Relaxed structures: Fm-3m Ir(100) on Pm-3m BaZrO3(100)

5 cells of Ir(100) on 2 of BaZrO3(100), with [031] along [011]; the film is strained by −2.1% and −2.1% in the plane and +1.6% along its normal. The learned potential PET-MAD placed the film on the substrate, for up to three pairs of terminations. DFT then relaxed up to 6 Å on each side of the interface, with the rest of the substrate held and the rest of the film rigid, and the same atoms of each slab alone.

The interface (Ba10Ir35O30Zr10), relaxed in r2SCAN+rVV10:
85
Lattice="4.1947 4.1947 0 -4.1947 4.1947 0 0 0 46.08" pbc="T T F"
O 2.089 2.092 6.699
O 2.089 6.287 6.699
Ba -4.188 4.197 6.849
Ba 0.007 4.197 6.849
Zr -2.097 2.097 8.74
Zr -2.097 6.291 8.74
O -0.001 2.091 8.766
O -2.1 4.192 8.766
O 2.095 4.192 8.766
O -0.001 6.285 8.766
Ba -4.195 4.194 10.914
Ba 0 4.194 10.914
O -2.098 6.291 10.891
O 2.097 6.29 10.891
Zr -2.097 2.097 12.98
O 0 2.097 12.98
Zr 2.097 2.097 12.98
O -2.097 4.195 12.98
O 2.097 4.195 12.98
O 0 6.292 12.98
Ba 0 0 15.078
O -2.097 2.097 15.078
O 2.097 2.097 15.078
Ba 0 4.195 15.078
Zr -2.097 2.097 17.175
O 0 2.097 17.175
Zr 2.097 2.097 17.175
O -2.097 4.195 17.175
O 2.097 4.195 17.175
O 0 6.292 17.175
Ba 0 0 19.272
O -2.097 2.097 19.272
O 2.097 2.097 19.272
Ba 0 4.195 19.272
Zr -2.098 2.098 21.359
Zr 2.097 2.098 21.377
O 0 2.166 21.361
O -2.165 4.194 21.36
O 2.166 4.196 21.361
O 0.001 6.224 21.361
Ba 0 0.001 23.435
Ba 0 4.195 23.435
O -2.097 2.1 23.47
O 2.098 2.098 23.482
O 0.005 1.62 25.565
Zr -2.097 2.099 25.568
Zr 2.098 2.099 25.603
O -1.616 4.202 25.566
O 1.617 4.192 25.565
O -0.004 6.776 25.566
Ir 0.35 1.298 27.715
Ir 1.295 3.849 27.715
Ir -1.294 4.548 27.715
Ir -0.349 7.099 27.715
Ir -2.097 2.101 28.102
Ir 2.098 2.101 29.653
Ir -0.362 2.958 29.731
Ir -2.954 3.836 29.731
Ir 2.955 4.561 29.731
Ir 0.363 5.439 29.731
Ir 0.418 1.271 31.67
Ir -2.097 2.101 31.651
Ir 1.268 3.781 31.67
Ir -1.267 4.616 31.67
Ir -0.417 7.126 31.67
Ir 2.098 2.102 33.624
Ir -0.419 2.941 33.624
Ir -2.936 3.78 33.624
Ir 2.937 4.619 33.624
Ir 0.42 5.457 33.624
Ir 0.42 1.261 35.582
Ir -2.097 2.1 35.582
Ir 1.259 3.778 35.582
Ir -1.258 4.617 35.582
Ir -0.419 7.133 35.582
Ir -0.418 2.937 37.533
Ir -2.934 3.776 37.533
Ir 2.938 4.615 37.533
Ir 0.421 5.454 37.533
Ir -2.095 6.293 37.533
Ir 0.424 1.258 39.402
Ir -2.093 2.097 39.402
Ir 1.263 3.775 39.402
Ir -1.254 4.614 39.402
Ir -0.415 7.13 39.402

The strained slab of Fm-3m Ir(100) alone (Ir35), relaxed in r2SCAN+rVV10:
35
Lattice="4.1947 4.1947 0 -4.1947 4.1947 0 0 0 25.6" pbc="T T F"
Ir 0.424 1.265 7.022
Ir -2.093 2.105 7.022
Ir 1.263 3.783 7.022
Ir -1.254 4.621 7.022
Ir -0.414 7.139 7.022
Ir 2.1 2.106 8.889
Ir -0.417 2.945 8.89
Ir -2.933 3.784 8.891
Ir 2.938 4.623 8.89
Ir 0.422 5.462 8.891
Ir 0.421 1.268 10.843
Ir -2.096 2.108 10.844
Ir 1.26 3.785 10.843
Ir -1.257 4.624 10.843
Ir -0.418 7.141 10.843
Ir 2.099 2.11 12.8
Ir -0.418 2.949 12.8
Ir -2.935 3.788 12.8
Ir 2.938 4.627 12.8
Ir 0.421 5.466 12.8
Ir 0.421 1.269 14.758
Ir -2.096 2.108 14.758
Ir 1.26 3.786 14.758
Ir -1.257 4.625 14.758
Ir -0.418 7.141 14.758
Ir 2.1 2.106 16.709
Ir -0.417 2.945 16.709
Ir -2.933 3.784 16.709
Ir 2.939 4.623 16.709
Ir 0.422 5.462 16.709
Ir 0.424 1.266 18.578
Ir -2.092 2.105 18.578
Ir 1.263 3.783 18.578
Ir -1.253 4.622 18.578
Ir -0.414 7.139 18.578

The interface (Ba10Ir35O30Zr10), relaxed in r2SCAN+rVV10:
85
Lattice="4.1947 4.1947 0 -4.1947 4.1947 0 0 0 48" pbc="T T F"
O 0.002 2.095 7.372
O -2.094 4.192 7.373
O 2.101 4.192 7.373
Zr -2.099 6.288 7.4
O 0.002 6.289 7.372
Zr 2.095 6.288 7.4
Ba -0.002 4.192 9.307
Ba 4.193 4.192 9.307
O -2.095 2.096 9.382
O -2.095 6.29 9.382
O 0.001 2.095 11.493
Zr 2.095 2.096 11.502
O -2.094 4.194 11.494
O 2.1 4.194 11.494
O 0.001 6.289 11.493
Zr 2.095 6.291 11.502
Ba 0 0 13.577
O -2.097 2.097 13.577
O 2.097 2.097 13.577
Ba 0 4.195 13.577
Zr -2.097 2.097 15.675
O 0 2.097 15.675
Zr 2.097 2.097 15.675
O -2.097 4.195 15.675
O 2.097 4.195 15.675
O 0 6.292 15.675
Ba 0 0 17.772
O -2.097 2.097 17.772
O 2.097 2.097 17.772
Ba 0 4.195 17.772
Zr -2.097 2.097 19.869
O 0 2.097 19.869
Zr 2.097 2.097 19.869
O -2.097 4.195 19.869
O 2.097 4.195 19.869
O 0 6.292 19.869
O 2.085 2.111 21.945
Ba -0.001 0.005 21.956
Ba -0.004 4.199 21.955
O 2.117 6.259 21.983
Zr -2.105 2.109 24.034
O -2.126 4.173 23.996
O 0.021 6.276 24.023
O -0.024 2.128 24.098
Zr 2.097 2.109 24.113
O 2.117 4.219 24.119
Ba 0.026 0.034 26.062
Ba -0.039 4.234 26.053
O -2.026 6.141 26.064
O -2.164 2.174 26.328
Ir 2.05 6.318 28.293
Ir 0.223 1.491 29.102
Ir 1.117 4.026 29.106
Ir -1.463 4.753 29.091
Ir -0.515 7.301 29.108
Ir 1.932 2.31 30.934
Ir -0.61 3.138 30.956
Ir -3.099 3.974 30.959
Ir 2.759 4.842 30.953
Ir 0.257 5.667 30.957
Ir 0.255 1.468 32.897
Ir -2.267 2.301 32.896
Ir 1.096 3.977 32.9
Ir -1.426 4.823 32.904
Ir -0.588 7.334 32.909
Ir 1.931 2.301 34.849
Ir -0.586 3.14 34.849
Ir -3.102 3.979 34.849
Ir 2.77 4.818 34.849
Ir 0.253 5.656 34.849
Ir 0.254 1.46 36.807
Ir -2.263 2.299 36.807
Ir 1.093 3.977 36.807
Ir -1.424 4.816 36.807
Ir -0.585 7.332 36.807
Ir 1.933 2.297 38.758
Ir -0.584 3.136 38.758
Ir -3.101 3.975 38.758
Ir 2.772 4.814 38.758
Ir 0.255 5.653 38.758
Ir 0.257 1.457 40.627
Ir -2.26 2.296 40.627
Ir 1.096 3.974 40.627
Ir -1.421 4.813 40.627
Ir -0.582 7.329 40.627
